Relaxed surfaces of Ge4Ru8Al3Si3 (P4mm)

Miller indices refer to the conventional cell with roughly a = 4.2 Å, c = 14.2 Å. A slab's termination, or an adsorbate's site, needn't be the most stable one. Unless it was free, the lattice is the bulk crystal's, which may come from another functional.

A (001) slab (3 Al, 4 Ge, 8 Ru and 3 Si atoms), relaxed in r2SCAN with the first 10 atoms held:
18
Lattice="4.1732 0 0 0 4.1732 0 0 0 26.202" pbc="T T F"
Ge 2.087 2.087 5.645
Ge 0 0 6.101
Ru 2.087 0 7.471
Ru 0 2.087 7.471
Si 2.087 2.087 8.851
Al 0 0 8.957
Ru 2.087 0 10.412
Ru 0 2.087 10.412
Si 0 0 11.851
Si 2.087 2.087 11.883
Ru 2.087 0 13.226
Ru 0 2.087 13.226
Al 0 0 14.761
Al 2.087 2.087 14.808
Ru 2.087 0 16.305
Ru 0 2.087 16.305
Ge 0 0 17.59
Ge 2.087 2.087 17.871

A (001) slab with CO added as an adsorbate (12 Al, 1 C, 16 Ge, 1 O, 32 Ru and 12 Si atoms), relaxed in r2SCAN with the first 40 atoms held:
74
Lattice="8.3463 0 0 0 8.3463 0 0 0 26.202" pbc="T T F"
Ge 2.087 2.087 5.645
Ge 6.26 2.087 5.645
Ge 2.087 6.26 5.645
Ge 6.26 6.26 5.645
Ge 0 0 6.101
Ge 4.173 0 6.101
Ge 0 4.173 6.101
Ge 4.173 4.173 6.101
Ru 2.087 0 7.471
Ru 6.26 0 7.471
Ru 0 2.087 7.471
Ru 4.173 2.087 7.471
Ru 2.087 4.173 7.471
Ru 6.26 4.173 7.471
Ru 0 6.26 7.471
Ru 4.173 6.26 7.471
Si 2.087 2.087 8.851
Si 6.26 2.087 8.851
Si 2.087 6.26 8.851
Si 6.26 6.26 8.851
Al 0 0 8.957
Al 4.173 0 8.957
Al 0 4.173 8.957
Al 4.173 4.173 8.957
Ru 2.087 0 10.412
Ru 6.26 0 10.412
Ru 0 2.087 10.412
Ru 4.173 2.087 10.412
Ru 2.087 4.173 10.412
Ru 6.26 4.173 10.412
Ru 0 6.26 10.412
Ru 4.173 6.26 10.412
Si 0 0 11.851
Si 4.173 0 11.851
Si 2.087 2.087 11.883
Si 6.26 2.087 11.883
Si 0 4.173 11.851
Si 4.173 4.173 11.851
Si 2.087 6.26 11.883
Si 6.26 6.26 11.883
Ru 4.175 2.086 13.229
Ru 8.344 2.088 13.217
Ru 2.086 4.175 13.229
Ru 6.258 4.175 13.228
Ru 4.175 6.258 13.228
Ru 8.344 6.259 13.23
Ru 2.088 8.344 13.217
Ru 6.259 8.344 13.23
Al 4.186 0.002 14.767
Al 2.093 2.093 14.783
Al 6.247 2.08 14.807
Al 0.002 4.186 14.767
Al 4.169 4.169 14.759
Al 2.08 6.247 14.807
Al 6.266 6.266 14.821
Al 8.338 8.338 14.762
Ru 4.172 2.088 16.348
Ru 8.344 2.082 16.265
Ru 2.088 4.172 16.348
Ru 6.252 4.174 16.298
Ru 4.174 6.252 16.298
Ru 2.082 8.344 16.265
Ru 6.274 0.001 16.363
Ru 0.001 6.274 16.363
Ge 4.185 4.185 17.606
Ge 8.321 4.151 17.589
Ge 4.151 8.321 17.589
Ge 0.042 0.042 17.684
Ge 2.028 2.028 17.719
Ge 6.3 2.094 17.883
Ge 2.094 6.3 17.883
Ge 6.27 6.27 17.888
C 0.996 0.996 19.397
O 0.987 0.987 20.557

A (001) slab with CO added as an adsorbate (12 Al, 1 C, 16 Ge, 1 O, 32 Ru and 12 Si atoms), relaxed in r2SCAN with the first 40 atoms held:
74
Lattice="8.3463 0 0 0 8.3463 0 0 0 26.202" pbc="T T F"
Ge 0 0 6.009
Ge 4.173 0 6.009
Ge 2.087 2.087 5.994
Ge 6.26 2.087 5.994
Ge 0 4.173 6.009
Ge 4.173 4.173 6.009
Ge 2.087 6.26 5.994
Ge 6.26 6.26 5.994
Ru 2.087 0 7.404
Ru 6.26 0 7.404
Ru 0 2.087 7.404
Ru 4.173 2.087 7.404
Ru 2.087 4.173 7.404
Ru 6.26 4.173 7.404
Ru 0 6.26 7.404
Ru 4.173 6.26 7.404
Al 0 0 8.928
Al 4.173 0 8.928
Al 2.087 2.087 8.923
Al 6.26 2.087 8.923
Al 0 4.173 8.928
Al 4.173 4.173 8.928
Al 2.087 6.26 8.923
Al 6.26 6.26 8.923
Ru 2.087 0 10.48
Ru 6.26 0 10.48
Ru 0 2.087 10.48
Ru 4.173 2.087 10.48
Ru 2.087 4.173 10.48
Ru 6.26 4.173 10.48
Ru 0 6.26 10.48
Ru 4.173 6.26 10.48
Si 2.087 2.087 11.819
Si 6.26 2.087 11.819
Si 2.087 6.26 11.819
Si 6.26 6.26 11.819
Si 0 0 11.851
Si 4.173 0 11.851
Si 0 4.173 11.851
Si 4.173 4.173 11.851
Ru 2.09 0.134 13.279
Ru 4.308 2.083 13.297
Ru 8.21 2.085 13.281
Ru 2.089 4.039 13.298
Ru 6.262 4.31 13.275
Ru 0.136 6.255 13.297
Ru 4.037 6.258 13.272
Ru 6.261 8.208 13.3
Al 4.166 4.16 14.736
Al 8.342 8.335 14.749
Al 4.186 0.01 14.753
Si 2.101 2.084 14.831
Al 0.016 4.18 14.755
Si 6.255 2.056 14.861
Si 2.081 6.234 14.853
Si 6.275 6.257 14.872
Ru 0.015 2.079 16.208
Ru 6.267 4.144 16.182
Ru 4.186 6.259 16.18
Ru 2.088 8.313 16.208
Ru 6.27 0.007 16.294
Ru 4.168 2.079 16.289
Ru 2.087 4.191 16.291
Ru 8.329 6.26 16.29
Ge 0.033 0.021 17.632
Ge 4.228 4.221 17.557
Ge 2.038 2.011 17.746
Ge 8.298 4.159 17.678
Ge 4.169 8.288 17.667
Ge 6.225 6.214 18.032
Ge 6.321 2.108 18.053
Ge 2.1 6.283 18.058
C 0.977 0.976 19.372
O 0.918 0.979 20.529

A (001) slab with CO added as an adsorbate (12 Al, 1 C, 16 Ge, 1 O, 32 Ru and 12 Si atoms), relaxed in r2SCAN with the first 40 atoms held:
74
Lattice="8.3463 0 0 0 8.3463 0 0 0 26.202" pbc="T T F"
Ge 2.087 2.087 5.645
Ge 6.26 2.087 5.645
Ge 2.087 6.26 5.645
Ge 6.26 6.26 5.645
Ge 0 0 6.101
Ge 4.173 0 6.101
Ge 0 4.173 6.101
Ge 4.173 4.173 6.101
Ru 2.087 0 7.471
Ru 6.26 0 7.471
Ru 0 2.087 7.471
Ru 4.173 2.087 7.471
Ru 2.087 4.173 7.471
Ru 6.26 4.173 7.471
Ru 0 6.26 7.471
Ru 4.173 6.26 7.471
Si 2.087 2.087 8.851
Si 6.26 2.087 8.851
Si 2.087 6.26 8.851
Si 6.26 6.26 8.851
Al 0 0 8.957
Al 4.173 0 8.957
Al 0 4.173 8.957
Al 4.173 4.173 8.957
Ru 2.087 0 10.412
Ru 6.26 0 10.412
Ru 0 2.087 10.412
Ru 4.173 2.087 10.412
Ru 2.087 4.173 10.412
Ru 6.26 4.173 10.412
Ru 0 6.26 10.412
Ru 4.173 6.26 10.412
Si 0 0 11.851
Si 4.173 0 11.851
Si 2.087 2.087 11.883
Si 6.26 2.087 11.883
Si 0 4.173 11.851
Si 4.173 4.173 11.851
Si 2.087 6.26 11.883
Si 6.26 6.26 11.883
Ru 2.088 0 13.226
Ru 6.26 0 13.213
Ru 0.002 2.09 13.227
Ru 4.171 2.089 13.226
Ru 2.086 4.173 13.229
Ru 6.261 4.173 13.23
Ru 0.002 6.256 13.227
Ru 4.171 6.258 13.226
Al 0.013 0 14.747
Al 4.166 0 14.757
Al 2.085 2.087 14.814
Al 6.259 2.105 14.803
Al 4.177 4.173 14.764
Al 8.344 4.173 14.777
Al 6.259 6.241 14.803
Al 2.085 6.259 14.814
Ru 6.266 0 16.231
Ru 2.095 0 16.326
Ru 4.175 2.086 16.312
Ru 8.343 2.079 16.322
Ru 2.085 4.173 16.313
Ru 4.175 6.261 16.312
Ru 8.343 6.267 16.322
Ru 6.268 4.173 16.362
Ge 4.211 0 17.605
Ge 8.327 0 17.567
Ge 0.017 4.173 17.642
Ge 4.17 4.173 17.578
Ge 6.264 2.011 17.844
Ge 6.264 6.335 17.844
Ge 2.076 2.088 17.885
Ge 2.076 6.258 17.885
C 7.634 0 19.669
O 8.083 0 20.72
